Relaxed point defects in LaInTi2Sb2O12 (P312)

Each is one defect in a periodic cell, named by the atoms that it adds and removes. Nearby atoms may have rearranged, and its site needn't be the most stable one. Unless it was free, the lattice is the bulk crystal's, which may come from another functional.

One interstitial H atom (HIn4La4O48Sb8Ti8, charge +1), loosely relaxed in r2SCAN:
73
Lattice="0 0 9.7504 10.3794 0 0 5.1897 8.9888 0" pbc="T T T"
O 1.656 2.814 1.45
O 4.179 7.233 1.45
O 1.988 0.011 1.462
O 4.258 1.71 1.497
O 9.413 1.715 1.505
O 4.621 4.463 1.482
O 9.669 4.455 1.54
O 6.804 6.216 1.465
O 11.972 6.169 1.476
O 9.393 7.27 1.474
O 12.363 8.961 1.452
O 6.868 2.822 1.554
Ti 10.478 2.991 2.462
Ti 7.792 7.498 2.533
Sb 7.794 1.445 2.599
Sb 2.635 1.492 2.608
Ti 5.221 2.991 2.609
Sb 5.198 5.988 2.608
Sb 10.365 5.979 2.621
Ti 12.962 7.451 2.554
O 0.923 1.575 3.607
O 6.119 1.554 3.643
O 3.526 2.929 3.635
O 11.167 4.468 3.616
O 3.495 6.051 3.616
O 8.674 6.075 3.636
O 6.115 7.418 3.61
O 11.294 7.416 3.623
O 13.784 8.946 3.613
O 8.577 8.972 3.627
O 5.984 4.497 3.653
O 8.748 2.815 3.82
H 9.047 2.315 4.744
In 12.966 4.495 4.873
In 7.754 4.587 4.913
In 5.235 8.959 4.852
In 10.367 8.986 4.875
O 9.404 1.688 5.946
O 6.993 0.033 6.098
O 4.282 1.587 6.121
O 12.045 2.944 6.115
O 6.851 2.984 6.124
O 4.391 4.507 6.124
O 9.593 4.518 6.121
O 6.87 6.109 6.134
O 12.075 6.091 6.104
O 9.457 7.443 6.124
O 14.658 7.441 6.09
O 7.002 8.984 6.111
Sb 2.575 1.507 7.128
Sb 7.764 1.542 7.127
Sb 5.177 6.017 7.136
Sb 10.385 6.024 7.138
Ti 12.969 7.535 7.13
Ti 5.159 3.01 7.186
Ti 10.4 3.058 7.232
Ti 7.789 7.51 7.214
O 8.456 0.044 8.2
O 11.293 1.671 8.212
O 8.781 2.814 8.246
O 11.385 7.323 8.248
O 3.205 0.017 8.275
O 6.166 1.741 8.278
O 3.549 2.803 8.267
O 5.757 4.511 8.289
O 11.039 4.513 8.269
O 8.776 6.219 8.28
O 13.953 6.277 8.26
O 6.181 7.292 8.281
La 7.729 4.511 9.737
La 2.712 4.581 9.731
La 5.17 8.943 9.739
La 10.368 8.987 9.739

One interstitial H atom (HIn4La4O48Sb8Ti8, charge -1), loosely relaxed in r2SCAN:
73
Lattice="0 0 9.7504 10.3794 0 0 5.1897 8.9888 0" pbc="T T T"
O 7.167 0.017 1.435
O 4.177 1.702 1.438
O 6.747 2.794 1.436
O 4.463 4.484 1.434
O 6.858 6.113 1.434
O 12.027 6.23 1.438
O 9.413 7.27 1.438
O 14.631 7.374 1.435
O 7.167 8.939 1.437
O 9.391 1.788 1.579
O 11.917 2.746 1.58
O 9.822 4.452 1.577
Ti 5.143 3.008 2.509
Sb 5.191 5.99 2.481
Ti 7.798 7.444 2.503
Ti 13.009 7.518 2.506
Sb 2.585 1.454 2.595
Sb 7.749 1.518 2.594
Sb 10.417 6.006 2.591
Ti 10.374 2.994 2.982
O 0.918 1.403 3.649
O 6.044 1.566 3.589
O 3.514 2.894 3.621
O 5.909 4.494 3.58
O 3.537 6.113 3.58
O 8.707 6.089 3.618
O 6.126 7.359 3.58
O 11.312 7.457 3.59
O 8.588 8.945 3.592
O 13.723 8.986 3.62
O 8.537 2.989 3.651
O 11.29 4.588 3.651
H 10.377 2.993 4.871
In 2.72 4.567 4.867
In 7.656 4.567 4.869
In 5.19 8.836 4.867
In 10.378 8.983 4.87
O 9.457 1.399 6.083
O 4.335 1.565 6.149
O 6.863 2.895 6.112
O 1.841 2.989 6.081
O 9.463 4.59 6.083
O 12.05 6.089 6.115
O 9.446 7.46 6.148
O 12.164 8.944 6.148
O 7.033 8.986 6.114
O 4.469 4.494 6.153
O 6.843 6.116 6.153
O 4.25 7.361 6.153
Ti 10.38 2.993 6.753
Sb 2.629 1.519 7.138
Sb 7.79 1.455 7.136
Sb 10.339 6.008 7.14
Ti 5.234 3.008 7.236
Sb 5.188 5.991 7.244
Ti 12.959 7.443 7.241
Ti 7.75 7.521 7.241
O 8.842 2.745 8.15
O 11.365 1.787 8.151
O 10.936 4.451 8.151
O 3.208 0.02 8.303
O 6.205 1.709 8.304
O 3.63 2.795 8.3
O 5.916 4.488 8.298
O 13.902 6.113 8.299
O 8.731 6.23 8.3
O 11.348 7.26 8.304
O 6.126 7.372 8.298
O 13.586 8.939 8.299
La 5.19 0.01 9.743
La 10.379 0.272 9.742
La 8.013 4.353 9.742
La 12.742 4.359 9.745

One interstitial H atom (HIn4La4O48Sb8Ti8, atomic moments summing to 0.7 μB), relaxed in r2SCAN:
73
Lattice="0 0 9.7504 10.3794 0 0 5.1897 8.9888 0" pbc="T T T"
O 7.162 0.003 1.458
O 4.192 1.705 1.459
O 9.383 1.751 1.499
O 6.771 2.796 1.462
O 11.951 2.755 1.502
O 4.514 4.487 1.458
O 9.797 4.477 1.499
O 6.83 6.156 1.459
O 12.014 6.21 1.464
O 9.4 7.277 1.46
O 14.605 7.326 1.459
O 7.158 8.958 1.465
Ti 5.166 3.001 2.536
Ti 7.79 7.465 2.533
Ti 12.992 7.501 2.534
Sb 2.594 1.472 2.604
Sb 7.761 1.505 2.602
Sb 5.19 5.99 2.554
Sb 10.399 6.004 2.602
Ti 10.376 2.994 2.654
O 0.901 1.51 3.633
O 6.065 1.571 3.612
O 3.502 2.915 3.621
O 8.641 2.952 3.632
O 5.941 4.485 3.607
O 11.209 4.518 3.634
O 8.697 6.067 3.62
O 13.892 6.09 3.608
O 6.116 7.392 3.607
O 11.306 7.438 3.613
O 8.575 8.958 3.614
O 13.747 8.988 3.62
H 10.382 3.011 4.878
In 2.654 4.528 4.867
In 7.723 4.528 4.867
In 5.189 8.915 4.867
In 10.378 8.984 4.868
O 9.474 1.508 6.102
O 4.313 1.572 6.123
O 6.874 2.915 6.114
O 1.739 2.951 6.101
O 4.435 4.486 6.129
O 9.547 4.521 6.1
O 6.865 6.09 6.128
O 12.061 6.068 6.115
O 9.45 7.439 6.122
O 14.64 7.393 6.129
O 7.009 8.987 6.115
O 12.181 8.958 6.122
Sb 2.616 1.504 7.132
Sb 7.783 1.473 7.131
Ti 10.38 2.993 7.076
Sb 10.359 6.004 7.132
Ti 5.21 3.002 7.201
Sb 5.187 5.991 7.181
Ti 7.765 7.502 7.204
Ti 12.967 7.466 7.205
O 11.373 1.751 8.233
O 8.806 2.757 8.231
O 10.962 4.476 8.231
O 3.217 0.003 8.277
O 6.185 1.706 8.278
O 3.606 2.795 8.273
O 5.864 4.488 8.276
O 8.744 6.21 8.271
O 13.928 6.157 8.278
O 6.152 7.326 8.277
O 11.357 7.275 8.277
O 13.599 8.959 8.272
La 5.19 0.007 9.744
La 10.38 0.098 9.743
La 7.866 4.442 9.741
La 12.891 4.441 9.741
